Relaxed surfaces of LaIn3 (Pm-3m)

Miller indices refer to the conventional cell with roughly a = 4.7 Å. A slab's termination, or an adsorbate's site, needn't be the most stable one. Unless it was free, the lattice is the bulk crystal's, which may come from another functional.

A (111) slab (9 In and 3 La atoms), relaxed in RPBE:
12
Lattice="6.8645 0 0 3.4322 5.9448 0 0 0 21.2448" pbc="T T F"
In 1.626 0.939 7.807
In 5.238 0.939 7.807
In 3.432 4.067 7.807
La 6.864 3.963 7.86
La 3.432 1.982 10.622
In 6.864 1.982 10.622
In 5.148 4.954 10.622
In 8.581 4.954 10.622
La 0 0 13.385
In 5.238 3.024 13.438
In 8.491 3.024 13.438
In 6.864 5.841 13.438

A (111) slab with H added as an adsorbate (1 H, 9 In and 3 La atoms), relaxed in RPBE with the first 8 atoms held:
13
Lattice="6.8645 0 0 3.4322 5.9448 0 0 0 21.2448" pbc="T T F"
In 1.626 0.939 6.557
In 5.238 0.939 6.557
La 6.864 3.963 6.61
In 3.432 4.067 6.557
La 3.432 1.982 9.372
In 6.864 1.982 9.372
In 5.148 4.954 9.372
In 8.581 4.954 9.372
La 6.864 0.044 12.147
In 5.14 3.039 12.232
In 8.589 3.039 12.232
In 6.864 5.803 12.155
H 6.864 2.174 13.143

A (111) slab with H added as an adsorbate (1 H, 9 In and 3 La atoms), relaxed in RPBE with the first 8 atoms held:
13
Lattice="6.8645 0 0 3.4322 5.9448 0 0 0 21.2448" pbc="T T F"
In 1.626 0.939 6.557
In 5.238 0.939 6.557
La 6.864 3.963 6.61
In 3.432 4.067 6.557
La 3.432 1.982 9.372
In 6.864 1.982 9.372
In 5.148 4.954 9.372
In 8.581 4.954 9.372
H 2.185 1.261 11.295
La 0.255 0.147 12.118
In 5.406 3.121 12.188
In 3.664 0.037 12.517
In 1.864 3.155 12.517

A (111) slab with CO added as an adsorbate (1 C, 9 In, 3 La and 1 O atoms), relaxed in RPBE with the first 8 atoms held:
14
Lattice="6.8645 0 0 3.4322 5.9448 0 0 0 21.2448" pbc="T T F"
In 1.626 0.939 6.557
In 5.238 0.939 6.557
La 6.864 3.963 6.61
In 3.432 4.067 6.557
La 3.432 1.982 9.372
In 6.864 1.982 9.372
In 5.148 4.954 9.372
In 8.581 4.954 9.372
La 0.04 0.023 12.179
In 8.489 3.024 12.177
In 6.863 5.839 12.178
In 5.231 3.02 12.25
C 1.156 0.675 14.504
O 1.604 0.94 15.537

A (111) slab with CO added as an adsorbate (1 C, 9 In, 3 La and 1 O atoms), relaxed in RPBE with the first 8 atoms held:
14
Lattice="6.8645 0 0 3.4322 5.9448 0 0 0 21.2448" pbc="T T F"
In 1.626 0.939 6.557
In 5.238 0.939 6.557
La 6.864 3.963 6.61
In 3.432 4.067 6.557
La 3.432 1.982 9.372
In 6.864 1.982 9.372
In 5.148 4.954 9.372
In 8.581 4.954 9.372
In 6.862 5.817 12.143
In 5.241 2.998 12.184
In 8.501 3.003 12.203
La 3.432 5.92 12.172
C 3.302 4.162 14.967
O 3.38 5.312 15.096
